Relaxed crystal structures

Mg3V3O8 (R-3m), relaxed in r2SCAN:
{"group": "R-3m", "cell": {"a": 5.871, "c": 14.733}, "sites": [["Mg", "3a", 0, 0, 0], ["Mg", "6c", 0, 0, 0.3772], ["V", "9d", 0.5, 0, 0.5], ["O", "6c", 0, 0, 0.2423], ["O", "18h", 0.1539, -0.1539, 0.0908]]}

MgVRh2 (Fm-3m), relaxed in r2SCAN:
{"group": "Fm-3m", "cell": {"a": 6.082}, "sites": [["Mg", "4a", 0, 0, 0], ["V", "4b", 0.5, 0.5, 0.5], ["Rh", "8c", 0.25, 0.25, 0.25]]}

MgV3Ru4 (Im-3m), relaxed in r2SCAN:
{"group": "Im-3m", "cell": {"a": 6.003}, "sites": [["Mg", "2a", 0, 0, 0], ["V", "6b", 0, 0.5, 0.5], ["Ru", "8c", 0.25, 0.25, 0.25]]}

MgVPt6 (Fm-3m), relaxed in r2SCAN:
{"group": "Fm-3m", "cell": {"a": 7.811}, "sites": [["Mg", "4a", 0, 0, 0], ["V", "4b", 0.5, 0.5, 0.5], ["Pt", "24d", 0, 0.25, 0.25]]}

Mg3VRh4 (Im-3m), relaxed in r2SCAN:
{"group": "Im-3m", "cell": {"a": 6.1}, "sites": [["V", "2a", 0, 0, 0], ["Mg", "6b", 0, 0.5, 0.5], ["Rh", "8c", 0.25, 0.25, 0.25]]}

Mg3V4Ru8Ge (Pm-3m), relaxed in PBEsol:
{"group": "Pm-3m", "cell": {"a": 5.995}, "sites": [["Ge", "1a", 0, 0, 0], ["Mg", "3c", 0, 0.5, 0.5], ["V", "1b", 0.5, 0.5, 0.5], ["V", "3d", 0.5, 0, 0], ["Ru", "8g", 0.2478, 0.2478, 0.2478]]}

Mg2VRh4Al (Fd-3m), relaxed in PBEsol:
{"group": "Fd-3m", "origin": 2, "cell": {"a": 12.061}, "sites": [["V", "16c", 0, 0, 0], ["Al", "16d", 0.5, 0.5, 0.5], ["Mg", "32e", 0.2514, 0.2514, 0.2514], ["Rh", "8a", 0.125, 0.125, 0.125], ["Rh", "8b", 0.375, 0.375, 0.375], ["Rh", "48f", 0.3713, 0.125, 0.125]]}

Mg2VRh4Al (Fd-3m), relaxed in r2SCAN:
{"group": "Fd-3m", "origin": 2, "cell": {"a": 12.101}, "sites": [["V", "16c", 0, 0, 0], ["Al", "16d", 0.5, 0.5, 0.5], ["Mg", "32e", 0.2517, 0.2517, 0.2517], ["Rh", "8a", 0.125, 0.125, 0.125], ["Rh", "8b", 0.375, 0.375, 0.375], ["Rh", "48f", 0.3712, 0.125, 0.125]]}

Mg2TiVRh4 (Fd-3m), relaxed in PBEsol:
{"group": "Fd-3m", "origin": 2, "cell": {"a": 12.149}, "sites": [["V", "16c", 0, 0, 0], ["Ti", "16d", 0.5, 0.5, 0.5], ["Mg", "32e", 0.2499, 0.2499, 0.2499], ["Rh", "8a", 0.125, 0.125, 0.125], ["Rh", "8b", 0.375, 0.375, 0.375], ["Rh", "48f", 0.3722, 0.125, 0.125]]}

Mg2V5B12 (R-3m), relaxed in r2SCAN:
{"group": "R-3m", "cell": {"a": 2.996, "c": 63.734}, "sites": [["V", "3a", 0, 0, 0], ["V", "6c", 0, 0, 0.0472], ["V", "6c", 0, 0, 0.0939], ["Mg", "6c", 0, 0, 0.1463], ["B", "6c", 0, 0, 0.3569], ["B", "6c", 0, 0, 0.3097], ["B", "6c", 0, 0, 0.4041], ["B", "6c", 0, 0, 0.2626], ["B", "6c", 0, 0, 0.4517], ["B", "6c", 0, 0, 0.215]]}

Mg2V5B12 (R-3m), relaxed in PBEsol:
{"group": "R-3m", "cell": {"a": 2.991, "c": 63.299}, "sites": [["V", "3a", 0, 0, 0], ["V", "6c", 0, 0, 0.0471], ["V", "6c", 0, 0, 0.0938], ["Mg", "6c", 0, 0, 0.1462], ["B", "6c", 0, 0, 0.3569], ["B", "6c", 0, 0, 0.3098], ["B", "6c", 0, 0, 0.404], ["B", "6c", 0, 0, 0.2627], ["B", "6c", 0, 0, 0.4515], ["B", "6c", 0, 0, 0.2153]]}

Mg2V4B9 (R-3m), relaxed in r2SCAN:
{"group": "R-3m", "cell": {"a": 2.999, "c": 106.491}, "sites": [["V", "6c", 0, 0, 0.0141], ["V", "6c", 0, 0, 0.0423], ["V", "6c", 0, 0, 0.0705], ["V", "6c", 0, 0, 0.0986], ["Mg", "6c", 0, 0, 0.1299], ["Mg", "6c", 0, 0, 0.1789], ["B", "6c", 0, 0, 0.3333], ["B", "6c", 0, 0, 0.3616], ["B", "6c", 0, 0, 0.3051], ["B", "6c", 0, 0, 0.3898], ["B", "6c", 0, 0, 0.2769], ["B", "6c", 0, 0, 0.418], ["B", "6c", 0, 0, 0.2486], ["B", "6c", 0, 0, 0.4464], ["B", "6c", 0, 0, 0.2201]]}

Mg2V4B9 (Cmcm), relaxed in r2SCAN:
{"group": "Cmcm", "cell": {"a": 9.607, "b": 18.445, "c": 2.984}, "sites": [["V", "4c", 0, 0.4263, 0.25], ["Mg", "8g", 0.3304, 0.4286, 0.25], ["V", "4c", 0, 0.706, 0.25], ["V", "8g", 0.3327, 0.705, 0.25], ["B", "4c", 0, 0.023, 0.25], ["B", "8g", 0.3488, 0.0236, 0.25], ["B", "4c", 0, 0.1191, 0.25], ["B", "8g", 0.3414, 0.118, 0.25], ["B", "4c", 0, 0.8288, 0.25], ["B", "8g", 0.3378, 0.8302, 0.25]]}

Mg2V4B9 (P-3m1), relaxed in r2SCAN:
{"group": "P-3m1", "cell": {"a": 2.999, "c": 35.463}, "sites": [["V", "2c", 0, 0, 0.0423], ["V", "2c", 0, 0, 0.1272], ["V", "2c", 0, 0, 0.2118], ["V", "2c", 0, 0, 0.2959], ["Mg", "2c", 0, 0, 0.3898], ["Mg", "2d", "1/3", "2/3", 0.4635], ["B", "2d", "1/3", "2/3", 0], ["B", "2d", "1/3", "2/3", 0.0848], ["B", "2d", "1/3", "2/3", 0.9152], ["B", "2d", "1/3", "2/3", 0.1696], ["B", "2d", "1/3", "2/3", 0.8303], ["B", "2d", "1/3", "2/3", 0.2544], ["B", "2d", "1/3", "2/3", 0.7457], ["B", "2d", "1/3", "2/3", 0.3401], ["B", "2d", "1/3", "2/3", 0.6604]]}
